Relaxed crystal structures

Be3Al2Si6O18 (P6/mcc), relaxed in r2SCAN:
{"group": "P6/mcc", "cell": {"a": 9.215, "c": 9.213}, "sites": [["Be", "6f", 0.5, 0, 0.25], ["Al", "4c", "1/3", "2/3", 0.25], ["Si", "12l", 0.3881, 0.1158, 0], ["O", "12l", 0.3106, 0.2368, 0], ["O", "24m", 0.499, 0.1453, 0.1454]]}

Zn4Be3Si3O13 (P-43n), relaxed in r2SCAN:
{"group": "P-43n", "cell": {"a": 7.923}, "sites": [["Zn", "8e", 0.1477, 0.1477, 0.1477], ["Be", "6d", 0.25, 0, 0.5], ["Si", "6c", 0.25, 0.5, 0], ["O", "2a", 0, 0, 0], ["O", "24i", 0.1336, 0.1334, 0.3962]]}
